Relaxed structures from a DFT study of the intrinsic stacking fault on (111) in a random zinc-blende ZnSe0.75Te0.25 alloy

They can include metastable forms and reference structures, such as a clean host or a free molecule. Learned potentials proposed many of the starting structures, and made any amorphous part.

The alloy (54 Se, 18 Te and 72 Zn atoms), relaxed in r2SCAN:
144
Lattice="12.259 -7.0777 0 0 14.1555 0 0 -2.3593 20.0455" pbc="T T T"
Zn 2.187 8.332 0.315
Zn 10.226 -5.94 0.389
Zn 4.094 -2.356 0.431
Zn 12.155 -2.421 0.41
Zn 5.982 1.238 0.395
Zn 10.23 1.332 0.36
Zn 8.161 4.73 0.383
Zn 6.168 8.239 0.434
Zn 0.035 11.792 0.413
Zn 8.158 -2.488 0.485
Zn 1.993 1.053 0.474
Zn 4.158 4.815 0.476
Se 8.131 4.778 2.848
Se 10.213 -5.927 2.867
Se 4.098 -2.333 2.907
Se 2.024 1.115 2.935
Se 6.048 1.19 2.857
Se 4.153 4.727 2.939
Te 2.117 8.294 2.925
Se 6.194 8.254 2.916
Se 0.038 11.841 2.887
Se 8.115 -2.415 2.957
Te 12.247 -2.435 3.003
Te 10.169 1.219 2.955
Zn 4.041 2.358 3.647
Zn 10.213 5.882 3.596
Zn 8.214 -4.759 3.746
Zn 6.103 -1.147 3.687
Zn 7.997 2.471 3.651
Zn 12.246 -4.902 3.834
Zn 2.074 -1.194 3.77
Zn 2.153 5.843 3.842
Zn 6.147 5.934 3.773
Zn 4.251 9.509 3.765
Zn 0.009 9.563 3.829
Zn 10.091 -1.248 3.856
Se 8.191 -4.702 6.215
Se 2.073 -1.208 6.248
Se 6.095 -1.215 6.157
Te 10.253 5.931 6.211
Se 4.123 9.426 6.222
Se 12.239 -4.734 6.313
Se 10.215 -1.231 6.31
Te 4.03 2.367 6.264
Te 8.148 2.38 6.257
Se 2.037 5.903 6.3
Se 6.098 5.977 6.257
Se 0.066 9.404 6.279
Zn 6.148 -3.535 6.94
Zn 8.124 -0.129 7.001
Zn 2.095 10.6 6.997
Zn 10.204 -3.572 7.109
Zn 4.103 -0.11 7.124
Zn 10.352 3.496 7.125
Zn 0.004 7.058 7.075
Zn 4.053 7.093 7.075
Zn 8.104 7.15 7.088
Zn 0.124 0.036 7.161
Zn 1.919 3.598 7.173
Zn 6.088 3.688 7.179
Te 6.148 -3.544 9.548
Se 4.05 6.998 9.548
Se 8.199 7.061 9.542
Se 10.277 -3.574 9.592
Se 0.007 0.026 9.628
Te 8.169 0.021 9.599
Se 4.04 0.054 9.602
Se 2.015 3.543 9.644
Se 6.075 3.597 9.628
Se 10.245 3.593 9.57
Se 0.048 7.028 9.559
Te 2.023 10.606 9.615
Zn 10.364 1.26 10.315
Zn 8.171 4.705 10.305
Zn 6.102 8.106 10.296
Zn 10.219 -5.902 10.401
Zn 8.307 -2.432 10.5
Zn 4.088 -2.228 10.513
Zn 2.013 1.2 10.455
Zn 6.015 1.266 10.452
Zn 0 4.712 10.456
Zn 4.045 4.712 10.46
Zn 12.174 4.796 10.504
Zn 2.066 8.132 10.486
Se 10.284 -5.865 12.887
Se 8.199 -2.374 12.95
Se 2.03 1.177 12.937
Se 6.03 1.181 12.93
Te 10.28 1.18 12.921
Se 0.016 4.696 12.938
Se 4.036 4.689 12.949
Te 8.18 4.69 12.927
Te 6.082 8.246 12.894
Se 4.04 -2.293 12.966
Se 2.068 8.239 12.973
Se 0.046 11.843 12.984
Zn 6.094 -3.43 13.679
Zn 8.071 -0.01 13.665
Zn 2.031 3.507 13.732
Zn 8.283 7.162 13.737
Zn 10.237 -3.546 13.751
Zn 0.009 0.025 13.782
Zn 4.04 0.02 13.796
Zn 6.021 3.486 13.838
Zn 0.113 7.008 13.819
Zn 2.053 10.612 13.788
Zn 10.344 3.598 13.901
Zn 4.004 6.991 13.867
Se 10.299 -3.575 16.218
Se 2.076 3.54 16.204
Te 6.052 -3.546 16.291
Se 0.014 0.001 16.265
Se 4.038 0.02 16.271
Te 8.172 0.044 16.284
Se 6.087 3.516 16.317
Se 4.016 7.023 16.34
Se 0.064 7.098 16.282
Te 8.19 7.053 16.342
Se 2 10.626 16.281
Se 10.273 3.559 16.357
Zn 0.05 4.725 16.946
Zn 2.025 1.209 16.995
Zn 8.287 -2.446 17.058
Zn 10.347 1.231 17.141
Zn 4.074 4.687 17.128
Zn 2.05 8.288 17.13
Zn 0.017 11.831 17.144
Zn 10.327 -5.857 17.175
Zn 3.942 -2.279 17.174
Zn 5.997 1.21 17.188
Zn 8.171 4.576 17.172
Zn 6.004 8.172 17.232
Te 0.038 4.74 19.541
Se 10.18 -5.96 19.638
Se 4.018 -2.384 19.645
Te 8.14 -2.384 19.649
Te 2.072 1.148 19.612
Se 10.239 1.28 19.615
Se 4.169 4.738 19.601
Se 8.177 4.699 19.639
Se 12.243 4.686 19.621
Se 2.074 8.315 19.598
Se 6.109 1.219 19.652
Se 6.094 8.213 19.7

The alloy (54 Se, 18 Te and 72 Zn atoms), relaxed in r2SCAN:
144
Lattice="12.259 -7.0777 0 0 14.1555 0 2.0432 1.1796 20.0446" pbc="T T T"
Zn 2.192 8.335 0.312
Zn 12.146 -2.414 0.397
Zn 5.984 1.24 0.394
Zn 10.22 1.336 0.356
Zn 8.159 4.731 0.385
Zn 6.168 8.236 0.435
Zn 10.232 8.218 0.406
Zn 0.043 11.796 0.426
Zn 4.089 11.795 0.429
Zn 8.16 -2.486 0.49
Zn 1.985 1.047 0.472
Zn 4.16 4.82 0.465
Se 2.021 1.112 2.934
Se 6.048 1.188 2.855
Se 4.153 4.726 2.931
Se 8.128 4.777 2.85
Se 12.297 4.764 2.896
Se 10.213 8.228 2.878
Te 2.116 8.293 2.922
Se 6.192 8.251 2.917
Se 4.094 11.818 2.906
Se 8.114 -2.415 2.959
Te 12.246 -2.432 2.995
Te 10.166 1.217 2.953
Zn 4.04 2.355 3.64
Zn 10.211 5.879 3.602
Zn 6.098 -1.15 3.685
Zn 7.997 2.47 3.653
Zn 8.211 9.397 3.747
Zn 12.247 -4.897 3.832
Zn 12.266 2.483 3.83
Zn 2.156 5.843 3.839
Zn 6.144 5.932 3.775
Zn 4.249 9.505 3.765
Zn 2.075 12.961 3.776
Zn 10.091 -1.249 3.857
Se 6.091 -1.216 6.156
Te 10.251 5.932 6.217
Se 4.123 9.423 6.221
Se 8.188 9.459 6.215
Se 12.238 -4.725 6.309
Se 10.216 -1.232 6.31
Se 12.328 2.332 6.281
Te 4.034 2.363 6.258
Te 8.15 2.38 6.257
Se 2.047 5.907 6.3
Se 6.099 5.978 6.259
Se 2.072 12.951 6.252
Zn 6.142 10.62 6.938
Zn 8.122 -0.131 6.993
Zn 2.101 10.603 6.999
Zn 10.201 -3.573 7.116
Zn 4.101 -0.111 7.131
Zn 12.267 -0.018 7.063
Zn 10.351 3.496 7.132
Zn 4.062 7.095 7.094
Zn 8.101 7.158 7.085
Zn 1.925 3.599 7.161
Zn 6.088 3.687 7.179
Zn 12.381 7.124 7.155
Se 12.311 -0.053 9.544
Se 8.194 7.073 9.539
Te 6.138 10.606 9.547
Se 10.267 -3.585 9.6
Se 4.036 0.045 9.612
Te 8.158 0.014 9.59
Se 2.02 3.537 9.629
Se 6.072 3.596 9.626
Se 10.239 3.589 9.577
Se 4.068 7.004 9.574
Se 12.262 7.118 9.622
Te 2.042 10.611 9.617
Zn 10.358 1.242 10.299
Zn 8.161 4.724 10.293
Zn 6.12 8.121 10.346
Zn 12.262 -2.373 10.423
Zn 6.009 1.265 10.449
Zn 10.21 8.24 10.426
Zn 8.287 -2.438 10.494
Zn 2.013 1.202 10.459
Zn 4.039 4.706 10.463
Zn 12.185 4.806 10.465
Zn 2.064 8.132 10.478
Zn 4.107 11.927 10.552
Se 8.171 -2.384 12.943
Se 12.277 -2.406 12.898
Te 10.269 1.147 12.902
Se 2.031 1.182 12.944
Se 6.02 1.18 12.926
Te 8.163 4.728 12.911
Se 12.338 4.79 12.934
Se 10.267 8.264 12.918
Se 4.016 4.674 12.95
Se 2.059 8.238 12.959
Te 6.128 8.277 12.957
Se 4.088 11.866 13.013
Zn 10.226 -3.538 13.688
Zn 8.047 -0.032 13.657
Zn 10.359 3.609 13.742
Zn 2.07 10.627 13.75
Zn 12.368 -0.115 13.786
Zn 4.029 0.036 13.827
Zn 2.003 3.5 13.771
Zn 6.027 3.486 13.809
Zn 4.02 6.994 13.8
Zn 12.279 7.11 13.797
Zn 6.118 10.734 13.845
Zn 8.29 7.148 13.886
Se 12.361 -0.062 16.244
Se 2.09 10.649 16.233
Te 10.213 -3.577 16.305
Se 4.028 0.026 16.306
Te 8.077 -0.021 16.276
Se 2.049 3.523 16.258
Se 6.076 3.549 16.281
Te 10.258 3.582 16.337
Se 4.113 7.068 16.253
Se 8.175 7.074 16.349
Se 12.296 7.092 16.287
Se 6.069 10.601 16.325
Zn 2.089 8.284 16.948
Zn 10.33 1.068 17.036
Zn 4.057 4.727 17.011
Zn 2.026 1.206 17.133
Zn 6.133 8.25 17.099
Zn 4.081 11.831 17.11
Zn 12.358 -2.347 17.168
Zn 5.982 1.257 17.19
Zn 8.053 4.75 17.17
Zn 12.412 4.795 17.163
Zn 10.244 8.123 17.198
Zn 8.052 -2.441 17.252
Te 2.078 8.294 19.542
Se 12.216 -2.428 19.633
Se 2.017 1.144 19.615
Te 10.178 1.149 19.635
Te 4.11 4.684 19.623
Se 8.153 4.759 19.643
Se 12.291 4.832 19.629
Se 6.215 8.284 19.583
Se 4.113 11.854 19.586
Se 6.061 1.154 19.655
Se 10.231 8.243 19.654
Se 8.141 11.751 19.71

The alloy (54 Se, 18 Te and 72 Zn atoms), relaxed in r2SCAN:
144
Lattice="12.259 -7.0777 0 0 14.1555 0 -2.0432 1.1796 20.0449" pbc="T T T"
Zn 2.184 8.333 0.307
Zn 4.095 -2.354 0.439
Zn 12.151 -2.421 0.393
Zn 5.979 1.239 0.407
Zn 10.229 1.329 0.355
Zn 8.157 4.735 0.384
Zn 6.171 8.239 0.438
Zn 10.223 8.216 0.389
Zn 0.04 11.789 0.413
Zn 8.159 -2.49 0.485
Zn 1.995 1.049 0.481
Zn 4.159 4.821 0.474
Se 8.13 4.778 2.848
Se 4.098 -2.333 2.913
Se 2.026 1.113 2.94
Se 6.049 1.188 2.866
Se 4.153 4.729 2.938
Se 10.213 8.225 2.866
Te 2.117 8.294 2.918
Se 6.196 8.252 2.919
Se 0.04 11.837 2.888
Se 8.117 -2.417 2.957
Te 10.169 1.214 2.951
Te -0.009 4.641 2.99
Zn 4.042 2.36 3.65
Zn 10.214 5.878 3.596
Zn 6.105 -1.151 3.692
Zn 8.001 2.47 3.652
Zn 8.216 9.396 3.745
Zn 2.073 -1.195 3.775
Zn -0.014 2.176 3.829
Zn 2.152 5.845 3.838
Zn 6.147 5.932 3.777
Zn 4.251 9.507 3.763
Zn 0.008 9.558 3.827
Zn 10.096 -1.253 3.854
Se 8.191 -4.698 6.213
Se 6.095 -1.217 6.162
Te 10.248 5.927 6.212
Se 4.122 9.43 6.22
Se 10.22 -1.236 6.309
Se -0.026 2.345 6.308
Te 4.031 2.371 6.265
Te 8.149 2.38 6.258
Se 2.037 5.912 6.298
Se 6.099 5.978 6.26
Se 0.063 9.401 6.277
Se 2.067 12.951 6.251
Zn 6.149 -3.538 6.945
Zn 8.13 -0.132 6.992
Zn 2.089 10.601 6.988
Zn 10.203 -3.575 7.119
Zn 4.101 -0.108 7.123
Zn 10.353 3.492 7.133
Zn 0.001 7.058 7.083
Zn 4.057 7.099 7.077
Zn 8.104 7.158 7.084
Zn 0.113 0.039 7.161
Zn 1.913 3.604 7.155
Zn 6.091 3.689 7.186
Se 8.204 7.076 9.539
Te 6.159 -3.557 9.555
Se 10.273 -3.581 9.606
Se -0.011 0.03 9.63
Te 8.181 0.011 9.588
Se 4.038 0.051 9.598
Se 2.005 3.547 9.621
Se 6.082 3.599 9.635
Se 10.25 3.586 9.579
Se 0.043 7.025 9.571
Se 4.062 7.007 9.551
Te 2.017 10.601 9.603
Zn 10.357 1.255 10.34
Zn 8.184 4.729 10.291
Zn 6.115 8.1 10.335
Zn 2 1.208 10.424
Zn 6.032 1.252 10.431
Zn 4.031 4.713 10.433
Zn 10.21 8.255 10.446
Zn 8.307 -2.428 10.514
Zn 4.091 -2.245 10.485
Zn -0.005 4.705 10.461
Zn 2.068 8.129 10.48
Zn -0.079 11.879 10.505
Se 10.264 -5.861 12.945
Se 4.045 -2.326 12.932
Se 2.005 1.195 12.898
Se 6.055 1.154 12.903
Se 0.003 4.676 12.944
Se 3.999 4.692 12.915
Te 8.197 4.739 12.907
Te 6.107 8.239 12.942
Se 8.199 -2.371 12.966
Te 10.269 1.177 12.953
Se 2.072 8.232 12.963
Se 0.069 11.86 12.984
Zn 6.099 -3.422 13.7
Zn 4.012 0.011 13.67
Zn 8.075 -0.034 13.747
Zn 6.017 3.498 13.686
Zn 10.222 -3.534 13.804
Zn 0.014 0.043 13.803
Zn 2.019 3.499 13.76
Zn 0.126 6.985 13.797
Zn 2.061 10.601 13.787
Zn 10.351 3.627 13.862
Zn 4.006 6.982 13.86
Zn 8.286 7.162 13.883
Se 8.231 -0.033 16.219
Se 2.003 3.545 16.247
Se 10.231 -3.54 16.28
Se -0.041 0.027 16.289
Te 4 -0.019 16.282
Te 6.137 3.578 16.297
Se 10.284 3.59 16.312
Se 4.05 7.038 16.331
Se 0.057 7.067 16.25
Se 8.232 7.107 16.346
Se 1.989 10.571 16.286
Te 6.119 10.595 16.317
Zn 10.26 1.191 16.918
Zn -0.002 4.727 17.006
Zn 6.227 1.088 17.068
Zn 2.05 8.243 17.125
Zn 0.034 11.84 17.121
Zn 10.231 -5.862 17.156
Zn 8.263 -2.321 17.157
Zn 1.905 1.263 17.179
Zn 3.953 4.732 17.192
Zn 8.301 4.789 17.155
Zn 6.129 8.119 17.162
Zn 3.951 11.709 17.244
Te 10.25 1.203 19.522
Se 8.13 -2.425 19.625
Se 1.977 1.156 19.648
Te 0.033 4.681 19.619
Se 8.193 4.823 19.625
Se 6.134 8.241 19.632
Se 10.2 8.224 19.629
Se 2.13 8.287 19.598
Se 0.04 11.857 19.592
Te 6.089 1.153 19.656
Se 4.064 4.756 19.656
Se 4.048 11.752 19.706

The alloy (54 Se, 18 Te and 72 Zn atoms), relaxed in r2SCAN:
144
Lattice="12.259 -7.0777 0 0 14.1555 0 2.0432 1.1796 20.0447" pbc="T T T"
Zn 2.168 8.309 0.346
Zn 12.134 -2.446 0.386
Zn 5.995 1.262 0.39
Zn 10.215 1.323 0.358
Zn 12.276 4.692 0.413
Zn 8.17 4.752 0.396
Zn 10.25 8.219 0.42
Zn 6.181 8.256 0.411
Zn 4.093 11.784 0.421
Zn 8.189 -2.465 0.499
Zn 1.979 1.033 0.486
Zn 4.16 4.822 0.466
Se 2.022 1.107 2.943
Se 6.054 1.197 2.852
Se 4.154 4.725 2.932
Se 8.134 4.787 2.857
Se 12.288 4.755 2.888
Se 10.222 8.23 2.888
Te 2.11 8.287 2.949
Se 6.194 8.259 2.902
Se 4.099 11.811 2.901
Se 8.125 -2.404 2.961
Te 12.244 -2.444 2.986
Te 10.162 1.217 2.952
Zn 4.042 2.356 3.643
Zn 10.216 5.881 3.613
Zn 6.1 -1.146 3.676
Zn 7.999 2.479 3.656
Zn 8.212 9.402 3.739
Zn 12.253 -4.899 3.847
Zn 12.257 2.482 3.839
Zn 2.15 5.83 3.841
Zn 6.144 5.941 3.769
Zn 4.253 9.504 3.77
Zn 2.072 12.95 3.764
Zn 10.102 -1.247 3.86
Se 6.091 -1.216 6.148
Te 10.25 5.928 6.227
Se 4.123 9.426 6.227
Se 8.186 9.461 6.209
Se 2.069 12.944 6.242
Se 12.242 -4.732 6.32
Se 10.218 -1.234 6.311
Se 12.317 2.326 6.289
Te 4.031 2.366 6.261
Te 8.149 2.384 6.261
Se 2.037 5.899 6.302
Se 6.096 5.983 6.254
Zn 6.145 10.624 6.947
Zn 8.123 -0.131 6.986
Zn 2.091 10.6 6.997
Zn 10.203 -3.576 7.109
Zn 4.098 -0.113 7.118
Zn 12.263 -0.023 7.078
Zn 4.052 7.093 7.082
Zn 8.101 7.162 7.082
Zn 10.348 3.494 7.152
Zn 1.923 3.597 7.178
Zn 6.086 3.694 7.176
Zn 12.384 7.114 7.16
Se 8.198 7.087 9.536
Se 10.278 -3.586 9.592
Se 12.305 -0.059 9.561
Se 4.037 0.045 9.595
Te 8.167 0.014 9.581
Se 2.021 3.54 9.647
Se 6.078 3.606 9.624
Se 10.239 3.586 9.599
Se 4.051 7.003 9.559
Se 12.272 7.108 9.627
Te 2.02 10.611 9.614
Te 6.154 10.618 9.559
Zn 10.354 1.236 10.319
Zn 8.164 4.74 10.288
Zn 6.1 8.117 10.31
Zn 12.256 -2.38 10.446
Zn 6.017 1.265 10.413
Zn 10.229 8.246 10.416
Zn 8.321 -2.426 10.494
Zn 2.02 1.2 10.452
Zn 4.047 4.712 10.463
Zn 12.177 4.807 10.5
Zn 2.057 8.14 10.475
Zn 4.088 11.919 10.516
Se 8.214 -2.37 12.937
Se 12.274 -2.412 12.923
Te 10.258 1.141 12.921
Se 2.04 1.178 12.931
Se 6.022 1.159 12.874
Se 4.018 4.681 12.946
Te 8.176 4.76 12.9
Se 2.037 8.235 12.948
Te 6.1 8.265 12.907
Se 10.295 8.266 12.9
Se 12.299 4.788 12.972
Se 4.057 11.854 12.966
Zn 6.147 -1.188 13.666
Zn 8.036 2.286 13.678
Zn 8.293 9.455 13.697
Zn 12.299 -4.732 13.77
Zn 10.259 -1.319 13.811
Zn 4.043 2.338 13.771
Zn 12.345 2.453 13.775
Zn 5.998 5.844 13.85
Zn 2.005 5.878 13.754
Zn 10.311 5.971 13.848
Zn 3.993 9.521 13.77
Zn 2.056 13.027 13.801
Se 4.019 2.361 16.249
Se 12.301 2.408 16.233
Se 2.015 5.866 16.217
Se 4.039 9.436 16.247
Se 12.314 -4.737 16.268
Te 6.126 -1.178 16.292
Se 10.3 -1.224 16.28
Te 8.137 2.401 16.286
Se 6.077 5.908 16.308
Se 10.263 5.918 16.322
Te 8.226 9.415 16.31
Se 2.019 12.98 16.288
Zn 2.027 8.224 16.942
Zn 10.327 1.134 16.989
Zn 4.047 4.703 17.011
Zn 12.292 -2.407 17.113
Zn 2.046 1.161 17.125
Zn 12.269 4.725 17.123
Zn 6.024 8.234 17.126
Zn 3.981 11.737 17.146
Zn 8.298 -2.297 17.247
Zn 5.986 1.254 17.229
Zn 8.168 4.872 17.16
Zn 10.368 8.214 17.19
Te 2.066 8.263 19.545
Se 12.204 -2.448 19.598
Te 10.174 1.162 19.604
Te 4.114 4.667 19.625
Se 8.176 4.793 19.638
Se 12.257 4.808 19.602
Se 6.202 8.291 19.607
Se 4.098 11.823 19.616
Se 2.022 15.278 19.614
Se 8.182 -2.372 19.707
Se 6.065 1.152 19.687
Se 10.257 8.264 19.654

The alloy (54 Se, 18 Te and 72 Zn atoms), relaxed in r2SCAN:
144
Lattice="12.259 -7.0777 0 0 14.1555 0 -2.0432 1.1796 20.0434" pbc="T T T"
Zn 10.217 1.342 0.325
Zn 2.193 8.314 0.335
Zn 4.101 -2.368 0.423
Zn 12.165 -2.432 0.411
Zn 5.961 1.255 0.439
Zn 8.142 4.759 0.383
Zn 10.232 8.213 0.391
Zn 6.16 8.256 0.443
Zn 0.042 11.77 0.429
Zn 8.143 -2.468 0.475
Zn 2.028 1.026 0.476
Zn 4.167 4.807 0.464
Se 8.124 4.789 2.848
Se 8.111 -2.407 2.947
Se 4.1 -2.338 2.901
Se 2.036 1.105 2.936
Se 6.038 1.198 2.887
Te 10.162 1.218 2.93
Se 4.156 4.726 2.932
Se 10.214 8.223 2.87
Te 2.117 8.29 2.942
Se 6.19 8.263 2.921
Se 0.034 11.828 2.899
Te -0.005 4.636 3.003
Zn 8.002 2.479 3.649
Zn 10.212 5.877 3.604
Zn 6.099 -1.15 3.691
Zn 4.033 2.365 3.666
Zn 8.216 9.404 3.738
Zn 10.093 -1.247 3.842
Zn -0.007 2.167 3.828
Zn 2.159 5.838 3.846
Zn 6.142 5.94 3.775
Zn 4.248 9.512 3.777
Zn -0.003 9.551 3.836
Zn 2.075 12.952 3.768
Se 8.191 -4.691 6.208
Se 6.095 -1.219 6.16
Te 10.25 5.929 6.221
Se 4.123 9.428 6.232
Se 2.071 12.944 6.244
Se 10.217 -1.233 6.298
Se -0.014 2.342 6.309
Te 4.031 2.367 6.278
Te 8.153 2.384 6.256
Se 2.042 5.901 6.306
Se 6.097 5.983 6.258
Se 0.057 9.401 6.286
Zn 6.148 -3.536 6.953
Zn 8.128 -0.129 6.989
Zn 2.088 10.599 6.994
Zn 10.211 -3.573 7.102
Zn 4.1 -0.116 7.122
Zn 0.004 7.052 7.072
Zn 4.055 7.095 7.087
Zn 8.101 7.165 7.08
Zn 0.125 0.036 7.158
Zn 10.349 3.497 7.15
Zn 1.919 3.598 7.18
Zn 6.092 3.693 7.178
Se 8.19 7.093 9.533
Se 10.286 -3.583 9.587
Te 6.15 -3.543 9.564
Se 0.01 0.027 9.626
Se 4.037 0.038 9.598
Te 8.168 0.017 9.586
Se 2.019 3.539 9.649
Se 6.077 3.604 9.627
Se 10.234 3.593 9.598
Se 0.046 7.016 9.556
Se 4.05 7.004 9.562
Te 2.011 10.608 9.61
Zn 10.36 1.242 10.312
Zn 8.158 4.749 10.287
Zn 6.094 8.115 10.33
Zn 2.02 1.195 10.447
Zn 6.013 1.264 10.419
Zn 10.225 8.247 10.406
Zn 8.323 -2.431 10.48
Zn 4.079 -2.246 10.514
Zn 0.003 4.701 10.457
Zn 4.045 4.714 10.46
Zn 2.054 8.139 10.474
Zn -0.085 11.883 10.507
Se 10.29 -5.894 12.888
Se 8.214 -2.381 12.92
Se 2.046 1.172 12.924
Se 6.013 1.162 12.88
Te 10.278 1.151 12.912
Se 0.034 4.673 12.934
Se 4.019 4.693 12.945
Te 8.167 4.776 12.898
Se 2.043 8.236 12.949
Te 6.09 8.26 12.932
Se 4.046 -2.318 12.963
Se 0.046 11.857 12.982
Zn 6.139 -1.203 13.632
Zn 8.048 2.293 13.636
Zn 8.291 -4.708 13.698
Zn 0.038 2.336 13.742
Zn 10.253 -1.317 13.779
Zn 2.059 -1.13 13.81
Zn 4.027 2.363 13.771
Zn 2.028 5.899 13.782
Zn 10.316 5.966 13.84
Zn 0.11 9.523 13.805
Zn 3.982 9.514 13.805
Zn 5.988 5.84 13.89
Te 6.105 -1.204 16.248
Se 10.289 -1.23 16.24
Se 0.044 2.32 16.229
Te 8.161 2.412 16.236
Se 3.979 2.415 16.251
Se 2.051 5.909 16.254
Se 10.277 5.909 16.313
Se 4.021 9.429 16.292
Te 8.217 9.394 16.313
Se 0.088 9.468 16.27
Se 2.028 12.98 16.298
Se 6.058 5.897 16.355
Zn 10.34 1.128 16.945
Zn 0.055 4.667 16.995
Zn 2.031 1.164 17.125
Zn 5.974 1.261 17.057
Zn 4.034 4.722 17.149
Zn 8.181 4.874 17.143
Zn 2.048 8.229 17.119
Zn 0.02 11.795 17.127
Zn 10.368 -5.954 17.189
Zn 8.283 -2.302 17.204
Zn 6.008 8.236 17.154
Zn 3.979 11.729 17.183
Se 2.008 1.132 19.615
Te 10.259 1.193 19.55
Te 0.042 4.66 19.614
Se 4.076 4.753 19.629
Se 8.173 4.85 19.618
Se 2.133 8.274 19.599
Se 6.118 8.274 19.631
Se 0.035 11.83 19.603
Se 8.126 -2.418 19.661
Te 6.047 1.187 19.652
Se 10.224 8.202 19.658
Se 4.056 11.755 19.663

The alloy (54 Se, 18 Te and 72 Zn atoms), relaxed in r2SCAN:
144
Lattice="12.259 -7.0777 0 0 14.1555 0 0 -2.3593 20.0453" pbc="T T T"
Zn 2.18 8.309 0.334
Zn 10.243 -5.935 0.425
Zn 4.093 -2.38 0.432
Zn 12.16 -2.44 0.4
Zn 5.967 1.245 0.414
Zn 10.235 1.328 0.379
Zn 8.166 4.766 0.354
Zn 6.165 8.27 0.432
Zn 0.036 11.766 0.412
Zn 8.163 -2.473 0.455
Zn 1.996 1.027 0.464
Zn 4.145 4.822 0.489
Se 8.133 4.791 2.829
Se 10.219 -5.93 2.891
Se 8.116 -2.412 2.934
Se 4.1 -2.345 2.906
Se 2.027 1.106 2.928
Se 6.043 1.19 2.87
Se 4.147 4.727 2.948
Te 2.112 8.288 2.942
Se 6.191 8.263 2.914
Se 0.035 11.831 2.888
Te 12.251 -2.444 2.996
Te 10.168 1.216 2.967
Zn 7.996 2.483 3.642
Zn 10.214 5.874 3.605
Zn 8.213 -4.751 3.741
Zn 6.103 -1.155 3.683
Zn 4.035 2.356 3.654
Zn 12.256 -4.906 3.841
Zn 10.093 -1.257 3.847
Zn 2.074 -1.202 3.764
Zn 6.148 5.94 3.765
Zn 4.248 9.505 3.777
Zn 0.006 9.561 3.843
Zn 2.148 5.838 3.853
Se 8.19 -4.692 6.21
Se 2.073 -1.209 6.24
Se 6.096 -1.218 6.153
Te 10.25 5.931 6.221
Se 4.122 9.429 6.232
Se 12.244 -4.733 6.318
Se 10.217 -1.235 6.302
Te 4.03 2.367 6.27
Te 8.147 2.388 6.251
Se 2.035 5.903 6.31
Se 6.095 5.985 6.25
Se 0.058 9.407 6.292
Zn 6.149 -3.533 6.95
Zn 8.127 -0.126 6.984
Zn 2.09 10.603 6.997
Zn 10.206 -3.573 7.11
Zn 4.103 -0.114 7.12
Zn 10.344 3.499 7.146
Zn 0 7.057 7.077
Zn 4.052 7.096 7.083
Zn 8.099 7.161 7.08
Zn 0.127 0.035 7.159
Zn 1.921 3.598 7.182
Zn 6.088 3.697 7.175
Se 8.188 7.082 9.535
Se 10.283 -3.584 9.594
Te 6.157 -3.545 9.561
Se 0.016 0.023 9.626
Se 4.044 0.037 9.597
Te 8.171 0.015 9.581
Se 2.019 3.538 9.65
Se 6.076 3.606 9.624
Se 10.23 3.594 9.593
Se 0.043 7.021 9.561
Se 4.043 7.003 9.559
Te 2.015 10.61 9.613
Zn 10.355 1.248 10.311
Zn 8.157 4.739 10.303
Zn 6.089 8.111 10.317
Zn 10.225 -5.917 10.395
Zn 2.027 1.194 10.449
Zn 6.022 1.267 10.412
Zn 8.322 -2.427 10.496
Zn 4.087 -2.248 10.511
Zn 0.002 4.703 10.453
Zn 4.044 4.714 10.46
Zn 12.171 4.799 10.506
Zn 2.05 8.143 10.481
Se 10.287 -5.905 12.871
Se 8.209 -2.369 12.938
Se 2.056 1.174 12.925
Se 6.031 1.172 12.873
Te 10.268 1.168 12.911
Se 0.033 4.684 12.93
Se 4.022 4.694 12.943
Te 8.167 4.758 12.919
Te 6.08 8.258 12.915
Se 4.052 -2.322 12.958
Se 2.033 8.243 12.959
Se 0.034 11.844 12.98
Zn 6.124 -1.179 13.644
Zn 8.285 -4.716 13.665
Zn 0.03 2.339 13.708
Zn 8.051 2.281 13.702
Zn 10.258 -1.288 13.774
Zn 2.052 -1.145 13.779
Zn 4.055 2.362 13.765
Zn 2.035 5.902 13.781
Zn 10.314 5.962 13.846
Zn 0.092 9.515 13.835
Zn 3.98 9.51 13.809
Zn 5.993 5.844 13.886
Se 10.306 -1.168 16.234
Se 0.03 2.323 16.186
Se 4.038 2.408 16.244
Te 8.205 -4.771 16.273
Se 2.006 -1.206 16.259
Te 6.071 -1.161 16.261
Te 8.164 2.387 16.317
Se 2.075 5.909 16.25
Se 6.08 5.902 16.349
Se 10.276 5.902 16.321
Se 4.022 9.419 16.297
Se 0.059 9.451 16.309
Zn 0.053 4.672 16.938
Zn 2.05 1.159 16.983
Zn 8.29 -2.29 17.059
Zn 10.334 1.149 17.128
Zn 4.066 4.713 17.128
Zn 2.039 8.235 17.124
Zn 0.011 11.78 17.148
Zn 10.353 -5.95 17.164
Zn 3.959 -2.431 17.169
Zn 5.986 1.268 17.226
Zn 8.184 4.867 17.166
Zn 6.013 8.232 17.17
Te 0.033 4.724 19.542
Se 10.183 -5.979 19.633
Se 4.026 -2.416 19.646
Te 2.081 1.125 19.605
Se 10.234 1.267 19.608
Se 4.171 4.743 19.607
Se 12.236 4.662 19.63
Se 8.187 4.764 19.64
Se 2.073 8.282 19.601
Te 8.128 -2.349 19.653
Se 6.103 1.235 19.683
Se 6.1 8.232 19.656
